Relaxed structures: amorphous SiO2/HfO2 with an oxide layer of 75% Zr and 25% W

Each slab has the added oxide between SiO2 below and HfO2 above. Learned potentials melted, quenched and relaxed it. DFT then relaxed only its middle, for up to 12 steps.

A slab (Hf24O114Si24W2Zr6), relaxed in r2SCAN:
170
Lattice="10.5 0 0 0 10.5 0 0 0 30" pbc="T T F"
O 3.287 2.171 5.52
O 3.533 9.895 5.464
O 1.272 0.677 5.553
O 3.229 7.18 5.814
O 9.991 2.781 5.907
O 2.45 4.68 6.031
Si 2.821 0.724 6.067
O 5.011 3.895 6.208
O 9.232 0.253 6.256
Si 0.002 1.269 6.314
O 7.404 2.807 6.364
Si 3.462 3.5 6.427
Si 3.416 8.642 6.495
Si 2.376 6.126 6.725
Si 8.826 3.444 6.835
O 8.62 5.064 6.934
O 0.836 6.633 6.887
Si 6.089 3.212 7.211
O 1.993 8.897 7.291
O 4.726 8.61 7.428
O 7.237 9.408 7.382
O 6.768 6.92 7.628
Si 8.752 9.887 7.556
O 3.221 0.674 7.673
O 9.786 8.64 7.728
Si 0.744 7.982 7.817
O 0.48 1.343 7.874
O 5.498 1.942 8.033
O 3.233 3.182 8.026
Si 7.53 5.58 8.05
Si 6.188 8.374 8.046
O 3.021 6.167 8.24
O 6.457 4.384 8.262
O 9.069 2.975 8.377
Si 3.953 1.817 8.575
O 8.807 0.345 8.875
Si 9.789 1.639 8.934
O 1.061 7.465 9.338
O 8.222 5.708 9.521
Si 2.302 6.459 9.688
O 6.117 8.648 9.65
O 3.879 1.616 10.135
O 1.94 5.011 10.33
O 10.348 1.952 10.376
Si 7.859 5.033 10.948
O 3.169 7.202 10.878
O 8.287 3.458 11.114
Si 5.648 9.05 11.148
O 4.133 9.692 11.137
O 6.268 5.215 11.297
Si 3.577 0.697 11.418
Si 9.723 2.844 11.563
O 1.999 0.785 11.725
O 0.113 4.12 11.908
Si 1.613 4.64 11.889
O 6.471 10.245 11.882
O 8.595 5.888 12.109
O 5.848 7.739 12.085
Si 5.805 6.173 12.528
Si 3.032 6.902 12.485
O 2.577 3.564 12.598
O 4.463 1.34 12.679
O 1.684 6.049 12.71
O 9.889 1.8 12.806
O 4.263 5.919 12.922
O 0.667 9.268 12.956
Si 5.96 0.679 13.135
W 0.871 0.42 13.271
O 7.066 1.78 13.417
O 3.106 8.134 13.566
Si 8.373 5.619 13.703
O 6.694 5.807 13.871
O 8.693 4.109 14.159
O 2.329 0.7 14.287
Zr 3.226 2.701 14.262
O 9.127 6.771 14.491
O 5.624 10.335 14.466
Zr 8.564 2.144 14.704
O 10.223 0.525 14.762
O 4.784 3.496 14.983
W 3.501 7.94 15.405
O 1.769 3.15 15.564
O 5.279 7.848 15.626
O 8.015 0.474 15.87
O 2.75 6.5 15.996
Zr 6.586 9.57 16.097
O 7.219 2.798 16.23
Zr 6.11 4.597 16.202
O 0.264 8.507 16.212
Zr 9.668 6.819 16.393
O 9.828 2.389 16.462
O 0.177 5.062 16.515
O 2.958 9.225 16.461
Si 0.539 3.49 16.597
Zr 9.942 10.21 16.607
O 7.815 5.707 16.74
O 8.316 8.692 16.763
O 4.667 5.363 17.185
O 6.261 10.094 17.967
O 1.043 0.197 18.138
Hf 7.847 2.228 18.071
O 1.099 3.224 18.115
O 6.506 3.931 18.257
Hf 2.992 5.679 18.333
O 1.535 7.215 18.348
O 8.91 0.267 18.437
O 3.986 7.488 18.444
O 3.707 0.285 18.503
O 3.617 3.593 18.6
O 9.007 3.757 18.59
O 9.299 7.136 18.55
O 6.734 7.24 18.611
Hf 2.566 9.005 18.681
Hf 2.562 1.906 18.859
Hf 7.838 5.5 18.858
Hf 7.866 8.872 18.886
O 6.409 1.859 19.546
Hf 5.237 0.199 19.885
Hf 5.213 3.713 19.886
O 1.258 5.267 19.852
Hf 10.393 0.256 19.98
Hf 10.494 3.659 19.983
Hf 0.254 7.065 19.971
Hf 5.282 7.259 19.994
O 1.154 8.998 20.129
O 3.93 5.559 20.233
O 1.233 1.899 20.299
O 6.411 5.404 20.298
O 6.431 9.077 20.309
O 3.984 1.938 20.445
O 9.206 1.939 20.425
O 3.87 9.011 20.393
O 9.168 9.018 20.426
O 9.251 5.461 20.459
O 5.085 0.222 22.069
O 10.337 0.212 22.083
O 5.086 3.719 22.069
O 10.339 3.714 22.085
O 5.087 7.221 22.065
O 10.338 7.216 22.086
O 2.558 0.216 22.264
O 7.811 0.225 22.276
O 2.561 3.719 22.267
O 7.812 3.722 22.274
O 2.558 7.219 22.263
O 7.814 7.224 22.274
Hf 3.677 5.471 22.55
Hf 3.677 8.969 22.548
Hf 3.678 1.968 22.55
Hf 8.929 1.972 22.57
Hf 8.929 5.472 22.57
Hf 8.929 8.974 22.568
Hf 1.096 0.214 23.663
Hf 6.337 0.224 23.657
Hf 1.098 3.715 23.665
Hf 6.339 3.723 23.657
Hf 1.097 7.216 23.665
Hf 6.339 7.223 23.654
O 5.048 1.975 24.026
O 10.306 1.966 24.038
O 5.046 5.476 24.024
O 10.301 5.464 24.043
O 5.046 8.973 24.022
O 10.302 8.972 24.042
O 2.248 1.965 24.082
O 7.489 1.975 24.092
O 2.244 5.47 24.082
O 7.486 5.473 24.087
O 2.245 8.963 24.082
O 7.486 8.975 24.088

A slab (Hf24O114Si24W2Zr6), relaxed in r2SCAN:
170
Lattice="10.5 0 0 0 10.5 0 0 0 29" pbc="T T F"
O 6.418 1.572 5.011
O 6.151 4.342 5.037
O 4.098 6.416 5.012
O 1.29 6.825 5.056
O 8.534 3.008 5.184
O 9.166 7.465 5.156
O 7.341 9.453 5.318
O 0.769 2.7 5.583
Si 6.956 3.012 5.58
O 10.021 4.987 5.646
Si 5.498 5.743 5.644
O 6.619 6.899 5.588
O 4.811 10.078 5.576
Si 6.309 0.128 5.77
Si 10.364 6.546 5.786
Si 2.75 7.057 5.751
Si 7.791 7.989 5.871
O 2.642 0.963 6.041
Si 9.867 3.431 5.991
O 2.774 8.665 5.982
Si 3.431 10.082 6.405
Si 2.055 2.389 6.539
O 3.116 3.634 6.56
O 2.64 6.227 7.145
O 6.863 2.955 7.214
O 5.06 5.32 7.151
O 6.517 0.387 7.355
O 10.346 6.828 7.397
Si 3.524 4.917 7.504
O 8.091 8.083 7.479
O 9.66 3.035 7.566
O 3.594 10.123 8.011
O 1.585 2.335 8.097
Si 6.589 1.735 8.241
Si 9.029 7.041 8.318
O 8.13 5.674 8.492
Si 0.239 2.892 8.758
O 5.163 2.138 8.893
O 3.65 4.436 9.039
O 7.713 1.485 9.348
O 1.48 9.386 9.544
Si 3.093 9.742 9.522
O 0.567 4.254 9.551
Si 4.815 3.512 9.714
O 9.765 7.497 9.713
Si 7.011 5.681 9.807
O 5.769 6.747 9.83
O 9.444 9.942 9.762
O 10.235 1.879 9.895
O 6.262 4.239 9.871
O 3.828 8.395 9.97
Si 8.982 0.92 10.13
Si 0.09 8.879 10.213
O 3.484 0.441 10.547
Si 4.815 7.535 10.909
O 4.169 3.007 11.093
O 7.873 6.055 11.101
Si 0.62 4.271 11.174
Si 4.193 1.462 11.608
O 1.032 5.787 11.59
O 8.586 0.927 11.699
O 5.81 1.178 11.736
O 9.539 4.213 11.672
O 5.781 8.633 11.686
O 0.185 8.486 11.764
O 1.49 3.171 11.914
O 3.932 6.656 11.95
Zr 9.516 6.684 12.078
Si 7.207 1.317 12.499
O 8.316 8.363 12.581
Si 6.786 8.815 12.916
O 3.438 1.389 13.021
O 7.522 2.833 13.024
Si 8.851 3.844 13.136
Zr 2.327 6.338 13.228
O 0.694 0.214 13.262
O 7.202 10.418 13.419
Zr 1.564 1.912 13.498
O 10.005 2.945 13.828
O 8.694 5.32 13.81
O 0.301 6.742 13.789
Zr 9.526 9.796 13.815
O 2.648 8.101 14.149
O 6.269 8.165 14.25
O 2.579 5.02 14.7
O 9.267 0.705 15.125
O 9.022 8.369 15.221
O 1.442 2.346 15.503
Hf 9.85 6.528 15.577
Hf 9.747 2.502 15.836
O 4.444 9.171 15.815
O 4.993 3.177 15.853
O 7.831 3.172 15.949
W 2.743 8.73 15.868
O 6.455 0.653 16.145
O 0.116 4.48 16.076
Zr 6.742 8.764 16.095
O 1.167 7.357 16.179
O 1.841 10.245 16.184
Hf 2.027 4.091 16.397
W 6.314 2.373 16.627
O 7.069 6.961 16.61
O 2.948 8.161 17.645
O 10.104 1.797 17.72
O 9.79 6.322 17.694
O 7.991 9.495 17.726
O 4.668 5.59 17.904
O 5.09 1.718 18.035
Hf 1.129 0.476 18.087
O 2.294 2.34 18.149
O 1.985 5.248 18.146
O 5.538 8.832 18.122
O 0.255 9.095 18.189
O 7.442 2.11 18.317
Hf 1.112 7.204 18.295
Hf 6.322 6.565 18.402
Zr 6.507 0.169 18.602
O 7.364 4.93 18.796
O 2.645 10.486 19.279
Hf 9.077 8.991 19.424
Hf 3.73 1.868 19.453
Hf 9.059 1.943 19.52
Hf 3.565 5.495 19.485
Hf 9.041 5.598 19.484
Hf 3.868 8.803 19.465
O 7.846 7.381 19.575
O 2.49 7.283 19.837
O 10.42 0.426 19.902
O 9.906 3.742 19.945
O 5.011 0.134 20.038
O 7.896 0.173 19.995
O 4.413 3.693 19.986
O 5.014 7.086 20.014
O 10.338 7.237 20.014
O 3.789 1.966 21.65
O 3.79 8.966 21.649
O 9.039 1.966 21.653
O 3.789 5.468 21.65
O 9.039 5.467 21.652
O 9.039 8.964 21.652
O 6.318 1.965 21.848
O 6.318 5.464 21.847
O 1.067 8.964 21.849
O 6.317 8.966 21.846
O 1.066 1.963 21.852
O 1.067 5.463 21.85
Hf 5.206 0.216 22.134
Hf 10.456 0.211 22.137
Hf 5.206 3.716 22.133
Hf 10.455 3.712 22.138
Hf 5.205 7.215 22.132
Hf 10.455 7.213 22.137
Hf 2.542 1.963 23.237
Hf 7.791 1.964 23.238
Hf 2.542 5.462 23.237
Hf 7.792 5.464 23.237
Hf 2.543 8.962 23.236
Hf 7.791 8.964 23.236
O 3.839 0.215 23.606
O 9.088 0.213 23.61
O 3.838 3.715 23.605
O 9.087 3.716 23.611
O 3.839 7.215 23.608
O 9.088 7.215 23.612
O 1.397 0.212 23.662
O 6.646 0.216 23.659
O 1.397 3.713 23.665
O 6.646 3.716 23.661
O 1.399 7.213 23.662
O 6.647 7.215 23.659

A slab (Hf24O114Si24W2Zr6), relaxed in r2SCAN:
170
Lattice="10.5 0 0 0 10.5 0 0 0 30" pbc="T T F"
O 2.559 4.74 5.445
O 5.259 4.156 5.514
O 4.433 6.752 5.459
O 10.474 4.151 5.782
Si 4.066 5.213 5.893
O 2.59 8.597 5.891
O 5.955 1.586 5.999
O 5.133 9.379 5.955
O 7.864 3.404 6.192
O 10.284 9.016 6.17
Si 4.122 8.143 6.298
Si 6.244 3.152 6.379
Si 1.242 4.993 6.396
O 0.971 6.608 6.428
O 7.634 10.082 6.456
Si 6.064 0.06 6.613
Si 1.165 8.214 6.599
Si 9.262 3.897 6.857
Si 8.955 9.348 7.095
O 3.843 5.244 7.492
O 9.126 5.378 7.499
O 8.441 7.936 7.669
O 5.896 3.523 7.925
O 1.379 4.453 7.948
O 4.256 7.725 7.896
O 5.434 0.229 8.113
O 9.848 2.943 8.071
O 1.408 8.662 8.132
O 6.817 6.023 8.272
Si 8.358 6.497 8.349
O 9.446 10.3 8.309
Si 3.867 6.323 8.685
Si 0.545 3.571 9.046
Si 6.134 4.733 8.986
O 2.533 6.595 9.474
Si 5.868 0.401 9.623
O 7.386 0.884 9.563
Si 1.638 7.933 9.561
O 4.864 5.498 9.693
Si 8.906 0.363 9.784
O 1.557 2.573 9.823
O 8.607 6.416 9.949
O 10.48 4.631 10.14
O 4.834 1.482 10.233
O 7.04 4.108 10.162
O 0.315 7.36 10.222
O 9.475 1.758 10.501
O 2.315 8.935 10.608
O 5.785 9.62 10.615
Si 9.999 6.069 10.706
O 9.06 9.763 10.932
Si 1.648 2.118 11.387
O 1.303 0.559 11.539
Si 6.836 4.031 11.741
Si 4.644 1.859 11.78
O 3.124 2.317 12.026
Si 9.474 2.301 12.043
Si 1.737 9.573 11.976
O 5.589 3.102 12.105
O 0.481 2.892 12.217
Si 5.813 9.529 12.235
O 9.92 6.029 12.308
O 8.218 3.379 12.351
O 3.775 5.412 12.379
O 5.147 8.015 12.43
O 6.55 5.454 12.497
O 5.198 0.584 12.721
O 0.526 8.868 12.742
O 7.201 9.395 12.979
O 3.017 9.634 12.966
Zr 9.179 9.66 12.976
O 9.181 1.156 13.153
W 4.948 6.31 13.182
Si 10.225 5.724 13.896
O 9.845 4.191 14.24
O 3.503 7.319 14.255
O 1.226 6.011 14.389
Si 3.411 8.944 14.359
O 6.163 2.878 14.698
Zr 8.036 3.708 14.841
O 5.282 5.576 14.817
O 9.129 6.563 14.769
O 4.842 9.506 14.852
O 3.076 1.268 15.112
O 9.182 9.353 15.113
Hf 5.177 1.177 15.252
O 2.223 9.197 15.456
O 6.764 0.212 16.026
O 0.394 0.792 15.973
Zr 2.341 6.501 15.961
O 8.739 2.43 16.134
W 2.058 0.379 16.392
Zr 8.799 0.375 16.436
O 3.123 4.536 16.425
Hf 9.007 7.708 16.413
Zr 5.348 4.395 16.485
O 7.036 7.801 16.486
O 7.469 4.545 16.575
O 0.677 7.303 16.814
O 5.099 2.452 16.921
O 3.975 7.511 16.879
Zr 5.584 9.005 16.943
O 4.061 0.049 16.997
O 2.448 1.913 17.62
O 9.014 9.438 17.778
Hf 8.736 3.311 18.017
Hf 2.187 3.808 18.134
O 1.746 10.094 18.066
O 0.191 3.869 18.179
O 5.282 5.347 18.255
O 2.272 5.844 18.304
O 9.169 6.698 18.295
O 8.983 1.383 18.413
O 5.975 0.22 18.523
Hf 4.333 1.393 18.52
Hf 3.993 6.88 18.902
Hf 0.748 7.058 18.881
O 5.375 8.281 18.941
O 7.138 3.46 19.207
O 3.92 3.255 19.352
O 2.465 8.007 19.648
Hf 9.088 10.326 19.779
O 10.482 8.701 19.876
Hf 5.642 4.437 20.098
O 7.725 8.693 20.112
Hf 1.831 9.855 20.096
Hf 8.689 6.97 20.191
Hf 5.967 9.71 20.222
O 3.8 0.263 20.279
O 0.052 6.113 20.496
O 0.319 0.63 20.551
O 4.154 5.855 20.581
O 7.138 5.858 20.582
O 7.367 0.605 20.654
O 2.039 4.557 22.242
O 5.541 4.557 22.243
O 9.042 4.556 22.241
O 2.041 9.806 22.244
O 5.539 9.806 22.244
O 9.043 9.806 22.244
O 2.041 1.831 22.436
O 5.541 1.832 22.438
O 9.038 1.832 22.436
O 2.04 7.083 22.434
O 5.541 7.083 22.437
O 9.04 7.082 22.436
Hf 0.289 0.717 22.726
Hf 3.79 0.717 22.727
Hf 7.289 0.717 22.727
Hf 0.289 5.967 22.724
Hf 3.79 5.968 22.725
Hf 7.29 5.968 22.725
Hf 2.041 3.303 23.825
Hf 5.541 3.303 23.826
Hf 9.04 3.304 23.825
Hf 2.041 8.553 23.826
Hf 5.541 8.553 23.827
Hf 9.042 8.553 23.827
O 0.29 2.156 24.248
O 0.289 4.597 24.199
O 3.789 4.597 24.199
O 7.292 4.596 24.198
O 0.291 9.847 24.201
O 3.79 9.847 24.202
O 7.29 9.846 24.201
O 3.79 2.156 24.252
O 7.29 2.155 24.254
O 0.291 7.405 24.25
O 3.789 7.405 24.251
O 7.291 7.405 24.253

A slab (Hf24O114Si24W2Zr6), relaxed in r2SCAN:
170
Lattice="10.5 0 0 0 10.5 0 0 0 29" pbc="T T F"
O 8.712 0.802 5.021
O 0.924 1.578 5.135
O 3.571 0.845 5.188
O 3.072 6.178 5.176
O 9.361 3.34 5.263
O 2.744 3.464 5.276
O 6.132 10.405 5.419
O 8.337 8.736 5.462
Si 9.87 1.815 5.6
O 0.664 5.128 5.584
O 4.128 8.732 5.646
Si 2.43 1.911 5.704
O 8.807 6.131 5.672
Si 2.249 4.91 5.825
Si 7.721 10.218 5.764
Si 4.583 10.281 5.945
Si 9.651 4.77 6.006
Si 3.612 7.319 6.232
Si 8.448 7.494 6.502
O 4.711 6.505 7.111
O 9.931 1.533 7.204
O 7.008 7.413 7.196
O 2.352 7.602 7.242
O 2.51 1.845 7.331
O 2.392 4.998 7.449
O 7.852 10.403 7.376
O 4.439 0.126 7.548
O 9.295 4.494 7.579
O 9.434 7.773 7.78
O 7.606 2.42 7.872
O 6.715 4.896 7.96
Si 6.062 6.389 7.971
Si 8.604 1.15 8.057
Si 7.96 3.932 8.331
Si 2.115 6.365 8.281
Si 3.667 1.329 8.35
O 4.771 2.489 8.726
O 0.651 6.351 8.921
Si 10.045 7.488 9.259
O 3.123 6.519 9.522
O 5.793 6.727 9.528
O 8.906 0.847 9.589
O 3.211 0.595 9.686
O 8.197 3.902 9.92
O 8.821 6.721 10.038
Si 4.37 3.116 10.229
O 2.815 3.537 10.241
O 0.189 8.661 10.171
O 0.237 3.501 10.55
O 5.348 4.305 10.658
Si 5.545 5.922 10.906
Si 9.224 3.55 11.103
Si 2.771 6.721 11.095
Si 3.632 0.425 11.233
Si 8.896 0.65 11.195
Si 1.617 3.945 11.273
O 4.378 1.977 11.526
O 1.703 5.55 11.482
O 2.201 8.141 11.478
Si 8.464 6.326 11.551
Si 0.996 9.354 11.601
O 4.893 9.996 11.65
O 7.561 10.32 11.622
O 10.258 0.013 11.666
O 8.791 2.175 11.831
O 6.877 6.141 11.785
O 4.253 6.429 11.752
O 2.227 0.051 11.869
O 9.119 4.863 12.088
Si 6.279 9.941 12.541
O 9.244 7.277 12.561
O 1.682 3.261 12.723
O 6.409 8.523 13.279
O 0.731 8.974 13.26
O 6.159 0.635 13.692
Zr 5.039 2.367 13.797
O 6.319 3.788 13.976
O 1.649 6.099 14.048
Hf 9.981 6.147 14.029
O 0.319 0.867 14.4
Zr 1.026 2.658 14.532
O 3.222 2.061 14.659
O 8.082 6.146 14.739
O 10.03 4.204 14.772
W 10.436 9.527 14.813
O 4.213 7.226 14.873
Zr 6.339 7.449 14.979
O 8.682 9.924 15.004
O 10.203 7.705 15.224
W 2.902 6.073 15.293
O 3.5 4.423 15.384
Zr 7.66 4.223 15.487
O 8.221 2.267 15.665
Zr 7.146 0.687 15.804
O 5.501 2.036 15.793
O 6.056 5.691 16.079
O 6.156 9.093 16.075
O 0.915 9.662 16.343
O 1.554 2.479 16.521
Hf 3.713 2.436 16.692
O 1.964 6.305 16.796
O 7.671 4.371 17.589
O 4.137 0.71 17.696
O 7.056 0.339 17.801
O 4.602 4.026 17.857
O 9.718 0.633 18.026
O 4.616 7.425 17.992
O 7.143 7.514 18.004
Zr 6.1 5.671 18.096
O 9.832 7.555 18.073
O 10.374 4.134 18.198
Hf 5.931 9.127 18.156
Hf 0.59 2.148 18.321
Hf 0.41 9.362 18.319
Hf 0.664 6.025 18.458
O 2.498 2.62 18.872
O 1.738 7.987 18.937
O 1.581 0.334 19.073
Hf 8.315 0.612 19.549
Hf 8.63 4.026 19.496
O 2.316 5.56 19.495
Hf 3.48 0.726 19.551
Hf 3.692 4.029 19.643
Hf 3.479 7.375 19.593
Hf 8.453 7.548 19.612
O 7.53 2.403 19.651
O 7.459 5.707 19.752
O 7.231 9.295 19.784
O 4.426 9.34 19.853
O 4.815 5.763 20.032
O 9.795 9.322 20.046
O 10.048 2.338 20.077
O 9.974 5.919 20.098
O 4.646 2.278 20.165
O 3.498 0.567 21.735
O 8.751 0.561 21.734
O 3.499 4.054 21.727
O 8.754 4.073 21.726
O 3.505 7.544 21.732
O 8.757 7.572 21.725
O 0.777 0.563 21.94
O 6.023 0.565 21.93
O 0.776 4.066 21.928
O 6.028 4.064 21.914
O 0.784 7.566 21.925
O 6.03 7.56 21.916
Hf 4.907 2.315 22.216
Hf 10.165 2.316 22.218
Hf 4.908 5.81 22.21
Hf 10.164 5.818 22.212
Hf 4.916 9.309 22.214
Hf 10.164 9.313 22.223
Hf 2.249 0.561 23.324
Hf 7.495 0.565 23.314
Hf 2.248 4.062 23.315
Hf 7.492 4.068 23.306
Hf 2.248 7.558 23.317
Hf 7.498 7.563 23.306
O 1.097 2.316 23.749
O 3.538 2.315 23.692
O 6.345 2.321 23.739
O 8.784 2.322 23.68
O 1.095 5.816 23.744
O 3.538 5.801 23.686
O 6.343 5.814 23.736
O 8.785 5.822 23.677
O 3.54 9.305 23.68
O 6.349 9.311 23.738
O 8.787 9.314 23.69
O 1.099 9.308 23.754

A slab (Hf24O114Si24W2Zr6), relaxed in r2SCAN:
170
Lattice="10.5 0 0 0 10.5 0 0 0 30" pbc="T T F"
O 4.519 5.859 5.35
O 6.736 7.377 5.489
O 4.384 8.617 5.452
O 4.951 3.143 5.685
O 8.844 5.83 5.827
O 5.227 0.574 5.887
Si 5.155 7.275 5.873
O 8.979 3.137 6.026
O 2.621 10.382 6.139
O 0.638 4.596 6.284
Si 4.517 4.554 6.341
Si 8.043 7.101 6.424
Si 4.161 9.939 6.358
O 8.569 0.456 6.532
Si 9.541 4.578 6.543
O 9.036 8.365 6.486
O 1.422 2.11 6.594
Si 5.426 1.963 6.702
Si 8.461 1.982 7.048
O 3.075 4.313 7.034
Si 1.624 3.633 7.148
Si 1.598 0.597 7.175
O 6.899 2.22 7.267
Si 9.264 9.726 7.322
O 5.689 4.797 7.448
O 0.322 10.137 7.367
O 5.017 7.252 7.499
O 7.51 6.721 7.921
O 4.37 9.854 7.998
O 4.508 1.939 8.055
O 9.303 4.631 8.176
Si 6.006 6.187 8.22
O 9.339 2.092 8.429
O 2.257 0.732 8.653
O 1.1 3.578 8.701
Si 3.866 0.668 8.839
O 8.564 9.489 8.79
Si 10.008 3.449 9.061
O 5.807 6.272 9.829
O 4.346 0.596 10.357
Si 8.579 9.268 10.411
O 9.649 3.364 10.598
O 7.321 8.282 10.838
O 9.955 8.48 10.843
O 4.708 8.475 10.86
Si 5.958 7.413 10.981
O 8.483 0.225 11.128
O 6.582 2.904 11.275
Si 4.385 9.938 11.45
Zr 8.396 2.195 11.618
Si 10.496 7.874 12.252
O 3.018 9.987 12.316
O 5.78 6.691 12.437
O 1.652 7.825 12.436
O 1.636 4.089 12.496
O 9.98 6.384 12.515
O 5.602 10.281 12.523
O 4.276 2.788 12.648
Si 5.894 2.961 12.743
O 8.995 3.42 13.085
Si 3.014 3.689 13.24
Si 2.579 8.794 13.346
O 9.952 8.918 13.38
O 3.766 5.124 13.521
O 6.889 1.99 13.619
O 6.229 4.353 13.582
Zr 0.082 4.824 13.573
Si 5.285 5.699 13.64
O 0.375 0.812 14.009
O 4.076 8.41 13.996
W 5.435 9.701 14.266
O 2.421 2.719 14.428
Si 0.193 9.766 14.534
O 1.735 9.231 14.641
Si 1.02 2.034 14.896
O 7.054 9.326 14.869
Hf 8.148 3.076 14.981
O 10.33 3.099 15.035
O 8.792 5.212 15.066
O 1.204 5.643 15.068
O 5.446 6.332 15.1
O 4.793 0.47 15.178
O 9.915 9.574 15.918
O 8.126 1.41 16.005
O 1.394 1.386 16.303
Hf 8.138 10.127 16.63
W 8.698 5.623 16.842
O 7.54 3.903 16.859
Hf 1.515 5.859 16.968
Zr 4.944 6.181 17.017
O 10.029 6.845 16.96
O 3.396 4.669 17.06
O 7.211 6.573 17.08
O 3.258 7.242 17.109
O 10.432 4.413 17.249
O 6.47 9.379 17.421
O 2.937 10.092 17.549
Si 1.841 0.746 17.664
O 0.574 0.254 18.54
O 5.351 4.878 18.645
O 2.251 2.003 18.695
O 8.632 10.136 18.697
Hf 3.571 3.683 18.843
O 8.636 5.039 18.824
O 1.411 7.36 18.842
O 5.218 7.387 18.847
Zr 3.365 8.604 18.834
O 5.233 2.353 18.952
O 8.694 2.416 18.991
O 1.703 4.704 18.967
Zr 6.977 3.566 19.066
Zr 10.317 3.719 19.137
O 8.669 7.763 19.252
Hf 6.822 8.875 19.276
Hf 10.435 8.893 19.407
O 4.825 9.819 19.666
O 2.071 9.534 20.125
Hf 8.686 0.951 20.432
Hf 1.583 0.89 20.54
Hf 5.262 1.039 20.531
O 3.572 4.82 20.535
Hf 1.691 6.131 20.503
Hf 5.199 6.103 20.492
Hf 8.629 6.242 20.54
O 6.941 4.947 20.63
O 10.349 5.019 20.674
O 7.017 10.324 20.679
O 0.027 2.263 20.834
O 3.423 7.354 20.85
O 6.953 2.299 20.918
O 10.222 10.199 20.899
O 3.405 1.889 20.988
O 0.006 7.49 20.998
O 6.818 7.474 20.976
O 1.678 1.057 22.64
O 5.171 1.055 22.642
O 8.665 1.055 22.642
O 1.675 6.313 22.616
O 5.168 6.308 22.62
O 8.667 6.31 22.616
O 1.675 3.584 22.826
O 5.17 3.581 22.836
O 8.671 3.581 22.831
O 1.677 8.84 22.814
O 5.18 8.838 22.817
O 8.675 8.838 22.815
Hf 3.422 2.466 23.128
Hf 6.92 2.467 23.129
Hf 10.423 2.469 23.123
Hf 3.427 7.721 23.096
Hf 6.925 7.72 23.098
Hf 10.426 7.723 23.094
Hf 1.674 5.062 24.204
Hf 5.171 5.062 24.212
Hf 8.672 5.061 24.207
Hf 1.678 10.299 24.218
Hf 5.178 10.299 24.221
Hf 8.675 10.299 24.22
O 3.424 1.093 24.602
O 6.92 1.095 24.603
O 10.424 1.095 24.593
O 3.419 3.911 24.648
O 6.923 3.914 24.646
O 10.425 3.914 24.641
O 3.42 6.353 24.573
O 6.92 6.354 24.574
O 10.422 6.353 24.566
O 3.428 9.149 24.632
O 6.929 9.15 24.637
O 10.427 9.151 24.632
